Relaxed structures from a DFT study of these cases:
- an O vacancy with added NH near the interface of amorphous HfO2 on amorphous InGa3Zn2O8
- an O vacancy near the interface of amorphous HfO2 on amorphous InGa3Zn2O8

They can include metastable forms and reference structures, such as a clean host or a free molecule. Learned potentials proposed many of the starting structures, and made any amorphous part.

A periodic cell (Ga30HHf40In10NO159Zn20, charge +3, net moment 1 μB), relaxed in r2SCAN:
261
Lattice="11 0 0 0 11 0 0 0 25.96" pbc="T T T"
O 6.33 8.392 0.037
Ga 0.858 4.826 0.207
O 0.601 1.311 0.38
Ga 1.808 9.338 0.554
O 4.526 5.732 0.741
O 4.295 10.98 0.656
O 0.459 8.095 0.875
O 3.449 8.443 0.901
Zn 4.738 1.892 0.972
O 10.26 5.832 0.972
In 9.727 2.411 1.096
O 7.63 9.97 1.302
Zn 7.225 0.86 1.719
O 1.833 5.501 1.678
O 7.183 5.842 1.696
Zn 7.066 7.905 1.782
In 9.828 9.772 1.806
O 1.077 10.368 1.943
Ga 1.403 1.291 2.125
O 6.205 2.6 2.149
Zn 5.704 4.559 2.08
Ga 4.502 9.764 2.086
O 3.153 2.026 2.176
Ga 0.526 6.759 2.285
O 8.948 7.816 2.317
O 9.289 0.791 2.44
O 0.573 3.026 2.382
Ga 8.896 5.563 2.526
In 3.481 6.756 2.457
O 8.864 3.681 2.55
Zn 2.636 3.836 2.711
O 5.245 8.072 2.848
O 5.793 0.058 2.98
O 1.732 7.849 3.152
O 4.249 4.894 3.384
O 3.374 10.158 3.493
O 10.574 5.795 3.562
Zn 4.058 1.011 3.7
Zn 7.542 2.834 3.658
Ga 1.526 9.657 3.729
Ga 0.17 4.064 3.896
O 10.309 9.607 3.961
O 1.161 0.748 4.056
O 8.149 6.035 4.263
In 10.072 0.766 4.485
In 9.036 7.937 4.487
Ga 6.739 10.638 4.489
O 1.9 4.283 4.564
Ga 5.433 7.869 4.715
O 7.085 8.874 4.708
O 8.007 0.979 4.92
O 3.484 6.912 4.872
O 10.232 2.947 5.017
O 6.609 3.522 5.145
Ga 3.47 5.061 5.168
O 3.671 1.968 5.26
Ga 7.204 5.179 5.542
O 1.631 9.335 5.592
O 5.874 6.412 5.715
O 5.866 0.245 5.994
In 1.888 1.232 6.004
Ga 2.762 8.034 6.124
Zn 5.034 2.893 6.179
O 9.731 7.888 6.442
O 4.577 8.694 6.364
O 10.785 0.305 6.53
Zn 0.011 9.3 6.658
Ga 7.446 1.14 6.757
Ga 10.419 3.382 6.788
O 4.047 4.518 6.851
Ga 4.729 10.389 7.122
O 1.022 2.62 7.316
O 10.52 5.127 7.285
O 7.929 5.19 7.262
O 3.025 0.033 7.396
Zn 5.649 7.214 7.411
O 9.041 2.302 7.539
O 6.266 2.316 7.608
Ga 9.115 6.606 7.606
O 2.022 7.428 7.696
O 8.271 10.755 7.77
Ga 9.905 0.607 8.173
Zn 0.935 5.86 8.231
O 7.394 7.644 8.217
O 0.378 9.816 8.644
In 7.677 3.617 8.656
O 5.733 10.443 8.672
Ga 4.191 4.669 8.771
Ga 7.447 9.41 8.834
O 4.533 6.668 8.894
Ga 2.175 10.342 8.88
Zn 1.752 2.648 9.01
Zn 5.433 1.592 9.215
O 3.773 2.848 9.172
O 10.188 6.891 9.2
Ga 2.834 7.392 9.427
O 5.993 4.629 9.55
O 2.366 5.453 9.572
O 3.434 9.185 9.575
O 1.943 0.777 9.965
O 9.892 1.001 9.996
Ga 10.712 8.669 9.983
O 7.151 2.047 10.096
O 8.94 9.326 10.109
In 6.307 6.63 10.183
O 8.867 4.144 10.421
O 6.415 8.81 10.461
O 1.328 7.821 10.588
Ga 4.886 9.915 10.566
Ga 9.547 5.863 10.662
O 4.827 0.749 10.82
O 1.155 3.156 10.762
Ga 8.309 0.901 10.985
Zn 0.458 0.421 11.086
In 3.238 2.028 11.239
O 8.134 6.844 11.191
Ga 1.834 4.847 11.391
Zn 7.293 3.476 11.543
O 3.524 4.06 11.698
O 10.962 5.339 11.691
Ga 7.95 8.794 11.652
O 0.07 9.593 11.844
O 5.072 6.718 11.905
In 10.285 3.151 12.031
O 7.652 10.66 12.176
O 4.575 9.498 12.357
O 8.386 2.055 12.473
Ga 4.745 5.064 12.536
Ga 1.131 8.051 12.476
O 10.978 1.269 12.764
O 2.089 6.334 12.82
O 2.769 0.963 12.953
N 6.314 4.116 12.986
Zn 5.672 8.124 13.159
O 1.227 3.704 13.348
O 10.598 7.441 13.449
O 7.576 8.247 13.36
Zn 10.396 10.456 13.439
Zn 3.4 10.241 13.598
O 9.638 4.234 13.794
Hf 0.226 5.524 13.883
O 2.112 8.647 14.022
Hf 7.37 0.764 14.054
Hf 1.473 1.918 14.136
O 4.26 5.204 14.402
Zn 9.051 7.76 14.543
O 5.588 1.975 14.66
Hf 3.161 6.927 14.696
O 8.912 10.619 14.678
H 7.475 5.764 14.827
O 4.932 7.92 14.932
Hf 5.622 3.924 15.079
O 0.558 10.919 15.089
O 8.347 2.068 15.323
O 6.123 10.593 15.268
O 1.669 5.669 15.365
O 7.315 5.078 15.489
O 3.296 10.516 15.519
O 0.068 2.373 15.609
O 2.915 2.378 15.552
O 10.128 5.849 15.66
Hf 9.36 3.902 15.831
Hf 9.861 0.814 16.087
O 7.987 7.873 16.124
Hf 4.581 0.896 16.154
Hf 1.554 9.479 16.167
Hf 6.168 8.835 16.424
O 2.688 7.687 16.585
O 10.975 8.106 16.666
O 5.513 3.95 17.054
Hf 0.708 6.219 17.088
Hf 1.835 3.005 17.21
O 0.033 4.105 17.16
O 5.491 7.172 17.54
O 10.116 10.376 17.492
O 5.955 1.192 17.613
O 8.451 4.302 17.605
Hf 9.141 8.486 17.763
O 3.511 1.886 17.924
O 9.496 1.862 17.85
Hf 6.86 5.627 17.883
O 4.917 9.725 17.859
O 7.482 9.671 17.892
O 2.15 10.086 17.897
O 2.249 4.824 18.033
Hf 3.675 8.08 18.433
O 1.026 1.708 18.502
O 8.234 6.862 18.705
Hf 5.287 2.82 18.827
Hf 10.025 3.665 18.93
O 10.752 5.778 18.916
O 1.658 7.509 18.976
Hf 10.103 0.444 19.228
Hf 6.432 10.938 19.225
Hf 2.685 0.483 19.339
O 6.079 4.766 19.461
O 10.148 8.435 19.55
O 3.845 6.473 19.696
O 6.93 2.083 19.803
Hf 1.789 5.622 19.932
O 4.643 0.92 19.998
O 3.265 9.418 20.085
O 8.392 10.796 20.097
O 8.794 4.55 20.227
O 0.777 10.785 20.186
O 0.725 3.886 20.292
O 4.199 3.435 20.447
O 9.852 2.096 20.454
Hf 9.478 6.507 20.461
Hf 0.973 8.771 20.526
O 6.155 9.745 20.93
O 2.352 1.62 21.114
Hf 4.735 5.321 21.206
Hf 7.606 3.255 21.301
O 0.421 6.792 21.281
O 8.065 7.687 21.323
Hf 0.546 2.295 21.545
O 2.654 5.578 21.76
Hf 8.125 9.631 21.794
Hf 4.379 9.039 21.863
O 10.286 9.458 21.947
Hf 4.194 2.006 22.01
O 6.633 4.891 22.011
O 5.306 7.176 22.03
O 2.294 8.432 22.159
O 6.213 2.141 22.504
O 9.15 5.692 22.452
O 4.204 10.953 22.515
O 8.688 2.811 22.949
O 4.233 3.968 22.917
Hf 7.245 6.665 22.938
O 0.463 3.479 23.135
Hf 1.628 6.76 23.089
O 0.43 0.929 23.229
O 7.212 8.702 23.493
O 8.676 10.771 23.482
Hf 10.676 10.143 23.754
Hf 9.644 4.38 23.89
O 3.155 1.708 24.021
O 0.327 8.192 23.994
O 4.307 8.917 24.022
Hf 7.076 2.186 24.395
O 3.111 6.366 24.424
O 0.315 5.783 24.538
O 5.804 5.963 24.476
Hf 3.905 10.852 24.552
O 6.052 0.308 24.653
Hf 1.255 2.173 24.672
O 8.488 6.516 24.721
Hf 4.127 4.472 24.799
O 1.908 10.273 24.951
O 8.038 3.874 25.104
Hf 7.495 9.973 25.096
Hf 4.638 7.444 25.349
O 5.416 2.995 25.404
Hf 10.176 7.338 25.407
O 10.664 3.484 25.538
O 2.324 3.808 25.486
O 9.575 9.41 25.516
Zn 7.196 5.439 25.801
O 8.152 1.216 25.917

A periodic cell (Ga30HHf40In10NO159Zn20, charge +3, net moment 1 μB), relaxed in r2SCAN:
261
Lattice="11 0 0 0 11 0 0 0 25.96" pbc="T T T"
O 6.351 8.334 0.009
Ga 0.869 4.832 0.188
O 0.572 1.285 0.373
Ga 1.805 9.306 0.544
O 4.512 5.714 0.72
O 4.296 10.966 0.656
O 0.577 7.951 0.751
O 10.226 5.804 0.939
O 3.463 8.435 0.9
Zn 4.722 1.88 0.98
In 9.689 2.414 1.087
O 7.614 9.946 1.342
O 7.188 5.845 1.65
Zn 7.208 0.837 1.729
O 1.816 5.47 1.684
Zn 7.075 7.918 1.788
In 9.765 9.811 1.826
O 1 10.311 1.917
Ga 1.362 1.262 2.117
O 6.196 2.59 2.134
Zn 5.705 4.557 2.062
Ga 4.49 9.75 2.09
O 3.12 1.994 2.164
Ga 0.497 6.739 2.258
O 9.003 7.803 2.29
O 0.546 2.999 2.379
O 9.272 0.824 2.463
Ga 8.883 5.55 2.504
In 3.454 6.744 2.451
O 8.846 3.675 2.555
Zn 2.614 3.808 2.693
O 5.234 8.055 2.838
O 5.754 0.048 2.996
O 1.686 7.835 3.135
O 4.233 4.875 3.353
O 10.558 5.772 3.545
O 3.324 10.139 3.463
Zn 7.525 2.812 3.65
Zn 4.017 0.986 3.698
Ga 1.48 9.638 3.719
Ga 0.153 4.044 3.886
O 1.143 0.722 4.042
O 10.277 9.614 3.978
O 8.12 6.044 4.223
In 10.057 0.77 4.5
O 1.887 4.256 4.55
In 9.038 7.923 4.473
Ga 6.724 10.626 4.487
Ga 5.433 7.858 4.696
O 7.085 8.862 4.685
O 3.464 6.888 4.842
O 7.993 0.963 4.931
O 10.218 2.941 5.026
O 6.571 3.531 5.104
Ga 3.461 5.036 5.137
O 3.657 1.942 5.263
Ga 7.194 5.171 5.509
O 1.604 9.308 5.579
O 5.874 6.41 5.703
O 5.859 0.214 6
In 1.875 1.213 6.007
Ga 2.747 8.013 6.094
Zn 5.031 2.874 6.168
O 4.556 8.677 6.325
O 9.707 7.87 6.445
O 10.794 0.29 6.537
Zn 10.999 9.278 6.663
Ga 7.445 1.093 6.769
Ga 10.407 3.356 6.8
O 4.041 4.513 6.82
Ga 4.713 10.359 7.119
O 7.958 5.156 7.209
O 1.02 2.616 7.317
O 10.529 5.106 7.302
O 3.007 0.001 7.391
Zn 5.628 7.213 7.387
O 9.047 2.259 7.549
O 6.279 2.293 7.581
Ga 9.128 6.566 7.596
O 2.002 7.415 7.673
O 8.287 10.713 7.783
Ga 9.918 0.572 8.192
Zn 0.992 5.804 8.173
O 7.372 7.583 8.266
In 7.668 3.605 8.63
O 5.74 10.333 8.641
Ga 4.194 4.673 8.736
O 0.344 9.804 8.657
Ga 7.429 9.375 8.82
O 4.5 6.684 8.86
Ga 2.152 10.343 8.888
Zn 1.747 2.656 9.015
O 3.755 2.879 9.14
Zn 5.425 1.609 9.192
O 10.139 6.888 9.221
Ga 2.805 7.394 9.415
O 6.001 4.666 9.47
O 2.363 5.457 9.568
O 3.401 9.176 9.582
O 1.915 0.781 9.96
O 9.884 0.951 10.022
Ga 10.702 8.667 10.025
O 7.114 2.14 10.13
In 6.271 6.655 10.135
O 8.911 9.253 10.15
O 8.99 4.042 10.319
O 6.436 8.809 10.495
Ga 9.658 5.735 10.592
O 1.307 7.806 10.592
Ga 4.855 9.899 10.585
O 4.79 0.72 10.728
O 1.213 3.151 10.797
Ga 8.306 1.062 10.989
Zn 0.466 0.435 11.129
In 3.273 2.027 11.206
O 8.073 6.383 11.266
Ga 1.899 4.858 11.402
Zn 7.408 3.618 11.557
O 3.574 4.055 11.695
O 0.013 5.298 11.715
Ga 7.878 9.132 11.691
O 0.065 9.605 11.844
O 5.109 6.678 11.876
In 10.399 3.134 12.113
H 7.984 6.862 12.157
O 7.57 10.854 12.208
O 4.608 9.43 12.352
O 8.492 2.148 12.498
Ga 4.814 5.031 12.532
Ga 1.158 8.067 12.481
O 0.111 1.276 12.848
O 2.119 6.346 12.816
O 2.942 0.995 12.973
N 6.401 4.151 13.035
O 7.701 8.023 13.109
Zn 5.709 8.059 13.154
O 1.303 3.721 13.406
O 10.621 7.426 13.401
Zn 10.431 10.444 13.477
Zn 3.531 10.245 13.619
O 9.731 4.236 13.867
Hf 0.282 5.542 13.9
O 2.16 8.672 14.009
Hf 7.441 0.952 14.117
Hf 1.675 1.95 14.158
O 4.303 5.306 14.37
Zn 9.06 7.615 14.549
O 5.756 2.118 14.732
Hf 3.202 6.983 14.691
O 8.93 10.757 14.686
O 4.967 8.009 14.929
O 0.512 10.767 15.073
Hf 5.667 4.083 15.153
O 6.154 10.692 15.27
O 8.521 2.213 15.371
O 1.689 5.742 15.376
O 3.147 2.567 15.519
O 3.307 10.658 15.511
O 10.083 6.026 15.642
O 7.273 5.141 15.704
O 0.548 2.116 15.846
Hf 9.1 4.199 15.84
O 7.998 8.086 16.038
Hf 9.972 0.89 16.115
Hf 4.622 1.038 16.128
Hf 1.613 9.509 16.163
Hf 6.165 8.93 16.424
O 2.758 7.738 16.593
O 0.025 8.174 16.698
O 10.959 4.138 17.024
O 5.388 3.989 17.129
Hf 0.704 6.268 17.081
Hf 1.872 3.043 17.183
O 5.508 7.215 17.547
O 10.068 10.442 17.521
O 5.951 1.228 17.641
Hf 9.142 8.562 17.702
O 8.451 4.306 17.806
O 3.493 1.885 17.905
O 9.551 1.875 17.902
Hf 6.819 5.638 17.873
O 4.92 9.739 17.926
O 7.466 9.708 17.933
O 2.1 10.203 17.898
O 2.184 4.88 18.028
Hf 3.709 8.085 18.447
O 8.255 6.908 18.624
O 1.046 1.932 18.663
Hf 5.27 2.84 18.855
Hf 10.114 3.666 18.898
O 10.765 5.79 18.882
O 1.67 7.546 18.968
Hf 6.388 10.939 19.242
Hf 10.034 0.458 19.286
Hf 2.646 0.559 19.342
O 6.071 4.77 19.496
O 10.156 8.493 19.517
O 3.849 6.476 19.702
O 6.915 2.089 19.828
Hf 1.783 5.661 19.933
O 4.612 0.943 20.018
O 3.225 9.438 20.095
O 0.748 10.841 20.192
O 8.341 10.821 20.151
O 8.823 4.615 20.291
O 4.143 3.443 20.448
O 0.686 3.976 20.383
Hf 9.506 6.608 20.351
O 9.796 2.144 20.498
Hf 1.002 8.821 20.509
O 6.133 9.731 20.957
O 2.343 1.631 21.177
Hf 4.726 5.297 21.199
O 0.421 6.854 21.249
Hf 7.63 3.214 21.315
O 8.087 7.682 21.334
Hf 0.536 2.323 21.546
O 2.651 5.602 21.762
Hf 8.105 9.636 21.83
Hf 4.351 9.051 21.868
O 10.258 9.497 21.934
Hf 4.186 2.003 22.024
O 6.635 4.862 22.016
O 5.304 7.168 22.028
O 2.278 8.46 22.175
O 9.198 5.554 22.276
O 6.223 2.132 22.508
O 4.193 10.951 22.524
O 4.23 3.965 22.915
Hf 7.179 6.655 22.88
O 8.669 2.812 23.008
Hf 1.627 6.768 23.083
O 0.417 0.922 23.23
O 0.456 3.46 23.165
O 7.245 8.662 23.525
O 8.66 10.762 23.514
Hf 10.655 10.147 23.75
O 0.268 8.178 23.95
O 3.162 1.698 24.043
Hf 9.634 4.345 23.965
O 4.31 8.905 24.019
Hf 7.064 2.157 24.422
O 3.115 6.361 24.408
O 0.321 5.772 24.518
O 5.821 5.95 24.466
O 8.591 6.311 24.515
Hf 3.897 10.837 24.562
O 6.041 0.285 24.653
Hf 1.254 2.148 24.674
Hf 4.115 4.464 24.803
O 1.902 10.255 24.947
Hf 7.48 9.96 25.145
O 8.072 3.793 25.223
O 5.408 2.986 25.403
Hf 10.165 7.335 25.389
Hf 4.645 7.434 25.355
O 10.678 3.467 25.545
O 2.322 3.795 25.485
O 9.567 9.368 25.541
Zn 7.204 5.41 25.763
O 8.145 1.159 25.913

A periodic cell (Ga30HHf40In10NO159Zn20, charge +3, net moment 1 μB), relaxed in r2SCAN:
261
Lattice="11 0 0 0 11 0 0 0 25.96" pbc="T T T"
O 6.33 8.41 0.054
Ga 0.862 4.841 0.213
O 0.593 1.315 0.368
Ga 1.815 9.343 0.556
O 4.523 5.746 0.749
O 4.3 10.988 0.663
O 0.487 8.085 0.87
O 3.455 8.456 0.91
Zn 4.741 1.902 0.973
O 10.264 5.841 0.975
In 9.722 2.422 1.091
O 7.636 9.979 1.324
Zn 7.226 0.87 1.729
O 1.838 5.51 1.686
O 7.19 5.858 1.702
Zn 7.08 7.92 1.791
In 9.835 9.792 1.813
O 1.078 10.376 1.938
Ga 1.403 1.301 2.113
Zn 5.715 4.569 2.088
Ga 4.511 9.772 2.088
O 3.155 2.034 2.172
O 6.211 2.609 2.153
Ga 0.534 6.769 2.291
O 8.97 7.83 2.314
O 9.298 0.808 2.448
O 0.578 3.033 2.378
Ga 8.907 5.574 2.523
In 3.485 6.766 2.467
O 8.875 3.693 2.553
Zn 2.642 3.845 2.705
O 5.253 8.082 2.849
O 5.8 0.069 2.988
O 1.736 7.86 3.162
O 4.256 4.899 3.382
O 3.381 10.165 3.491
O 10.585 5.802 3.566
Zn 4.06 1.02 3.691
Zn 7.557 2.841 3.655
Ga 1.533 9.671 3.729
Ga 0.182 4.071 3.893
O 10.327 9.622 3.966
O 1.177 0.758 4.051
O 8.161 6.055 4.253
In 10.093 0.784 4.488
In 9.056 7.949 4.483
Ga 6.756 10.65 4.49
O 1.913 4.281 4.563
Ga 5.453 7.882 4.71
O 7.105 8.885 4.701
O 8.031 0.985 4.926
O 3.49 6.914 4.874
O 10.248 2.959 5.022
O 6.618 3.542 5.127
Ga 3.482 5.063 5.164
O 3.693 1.952 5.27
Ga 7.22 5.193 5.529
O 1.654 9.356 5.595
O 5.888 6.422 5.705
O 5.903 0.245 6.007
In 1.909 1.217 6.007
Ga 2.777 8.044 6.121
Zn 5.064 2.888 6.165
O 9.755 7.899 6.437
O 4.593 8.704 6.351
O 10.813 0.319 6.532
Zn 0.028 9.316 6.652
Ga 7.496 1.129 6.767
Ga 10.458 3.387 6.792
O 4.073 4.513 6.837
Ga 4.748 10.393 7.117
O 7.964 5.201 7.238
O 1.059 2.622 7.318
O 10.556 5.133 7.288
O 3.048 0.036 7.413
Zn 5.677 7.235 7.395
O 6.313 2.323 7.586
O 9.094 2.296 7.551
Ga 9.15 6.611 7.596
O 2.046 7.453 7.703
O 8.322 10.763 7.799
Ga 9.967 0.607 8.208
Zn 0.96 5.886 8.238
O 7.416 7.649 8.216
In 7.722 3.623 8.627
O 0.389 9.849 8.642
Ga 4.228 4.676 8.745
O 5.763 10.438 8.661
Ga 7.473 9.413 8.837
O 4.559 6.672 8.865
Ga 2.196 10.345 8.898
Zn 1.777 2.642 9.011
O 3.815 2.852 9.149
Zn 5.491 1.572 9.179
O 10.212 6.909 9.191
Ga 2.871 7.402 9.432
O 6.031 4.633 9.515
O 2.402 5.464 9.568
O 3.468 9.194 9.586
O 1.98 0.775 9.993
O 9.967 1.01 10.048
Ga 10.731 8.694 9.984
O 7.219 2.005 10.059
O 8.956 9.332 10.114
In 6.33 6.639 10.156
O 8.951 4.113 10.355
O 6.447 8.821 10.469
Ga 9.58 5.841 10.632
O 1.352 7.85 10.571
Ga 4.919 9.923 10.572
O 4.899 0.76 10.8
O 1.241 3.154 10.782
Ga 8.354 0.85 10.977
Zn 0.541 0.442 11.19
In 3.324 2.069 11.184
O 8.158 6.817 11.172
Ga 1.889 4.872 11.384
Zn 7.365 3.408 11.471
O 0.002 5.316 11.65
O 3.603 4.094 11.703
Ga 7.983 8.767 11.665
O 5.004 6.838 11.817
O 0.068 9.611 11.827
In 10.365 3.096 12.017
O 7.72 10.631 12.197
O 4.611 9.57 12.38
O 8.389 2.038 12.467
Ga 4.726 5.205 12.54
Ga 1.128 8.063 12.461
N 6.513 4.587 12.632
O 2.096 6.344 12.781
O 2.926 1.063 12.929
O 0.096 1.285 12.905
Zn 5.677 8.159 13.143
H 7.128 5.206 13.16
O 1.256 3.743 13.376
O 10.585 7.437 13.385
O 7.583 8.182 13.36
Zn 10.318 10.407 13.44
Zn 3.383 10.284 13.593
O 9.616 4.218 13.687
Hf 0.188 5.519 13.826
O 2.146 8.67 13.977
Hf 7.404 0.814 14.057
Hf 1.728 2.025 14.17
O 4.246 5.277 14.328
Zn 9.007 7.585 14.574
Hf 3.121 6.963 14.677
O 8.832 10.646 14.725
O 5.691 1.949 14.794
O 4.911 7.935 14.904
O 0.301 10.54 15.097
O 6.128 10.508 15.217
O 8.525 2.094 15.276
O 6.972 4.69 15.272
O 1.588 5.75 15.312
Hf 5.142 3.796 15.357
O 3.02 10.842 15.429
O 3.138 2.859 15.525
O 9.957 5.903 15.542
Hf 8.826 4.112 15.622
O 0.635 1.926 15.861
Hf 9.937 0.807 16.092
O 7.986 7.841 16.185
Hf 1.506 9.44 16.192
Hf 4.712 0.59 16.267
Hf 6.173 8.75 16.377
O 2.697 7.726 16.562
O 10.916 8.064 16.755
O 10.906 4.038 16.97
Hf 0.532 6.114 17.014
Hf 1.823 2.98 17.225
O 5.257 4.076 17.272
O 4.74 9.816 17.479
O 8.323 4.376 17.582
O 5.447 7.225 17.6
O 9.994 10.39 17.554
O 6.006 1.223 17.693
Hf 9.082 8.509 17.823
O 3.476 1.806 17.896
O 9.507 1.858 17.86
O 2.078 10.103 17.924
O 2.097 4.865 17.98
Hf 6.756 5.641 18.017
O 7.349 9.638 17.976
Hf 3.618 8.107 18.424
O 1.013 1.775 18.667
Hf 9.982 3.677 18.823
O 8.143 6.884 18.779
Hf 5.232 2.791 18.909
O 10.68 5.785 18.866
O 1.655 7.57 19.042
Hf 6.535 0.026 19.333
Hf 10.143 0.501 19.253
Hf 2.671 0.49 19.363
O 6.082 4.733 19.598
O 10.093 8.414 19.601
O 3.816 6.43 19.652
O 6.941 2.107 19.862
Hf 1.763 5.664 19.903
O 4.654 0.946 20.02
O 3.425 9.452 20.03
O 8.766 4.545 20.172
O 0.789 10.765 20.218
O 8.44 10.826 20.153
O 0.675 3.952 20.277
O 9.825 2.141 20.468
O 4.124 3.443 20.476
Hf 9.443 6.479 20.467
Hf 0.889 8.768 20.561
O 6.198 9.793 20.979
O 2.344 1.619 21.153
Hf 4.695 5.332 21.237
Hf 7.619 3.309 21.332
O 0.382 6.778 21.295
O 8.079 7.689 21.373
Hf 0.545 2.367 21.511
O 2.629 5.595 21.748
Hf 8.153 9.633 21.843
Hf 4.398 9.062 21.857
O 5.3 7.193 22.017
O 10.293 9.462 21.988
Hf 4.172 2.024 22.054
O 6.598 4.902 22.077
O 2.304 8.44 22.112
O 9.107 5.634 22.432
O 6.195 2.169 22.525
O 4.2 10.967 22.528
O 4.202 3.993 22.941
O 8.669 2.82 22.989
Hf 7.237 6.666 22.955
O 0.45 3.506 23.136
Hf 1.633 6.776 23.085
O 0.423 0.956 23.227
O 7.22 8.712 23.527
O 8.691 10.783 23.515
Hf 10.7 10.173 23.787
Hf 9.633 4.394 23.918
O 3.155 1.718 24.042
O 0.347 8.211 24.004
O 4.304 8.926 24.026
Hf 7.07 2.198 24.405
O 3.113 6.385 24.425
O 0.319 5.798 24.538
O 5.805 5.986 24.497
Hf 3.906 10.859 24.561
O 6.051 0.317 24.661
Hf 1.245 2.192 24.661
O 8.514 6.492 24.71
Hf 4.121 4.493 24.827
O 1.903 10.28 24.951
Hf 7.501 9.994 25.12
O 8.046 3.868 25.155
O 5.412 3.013 25.415
Hf 10.189 7.353 25.411
Hf 4.64 7.464 25.359
O 10.672 3.496 25.545
O 2.323 3.822 25.496
O 9.59 9.42 25.54
Zn 7.199 5.447 25.809
O 8.148 1.211 25.928
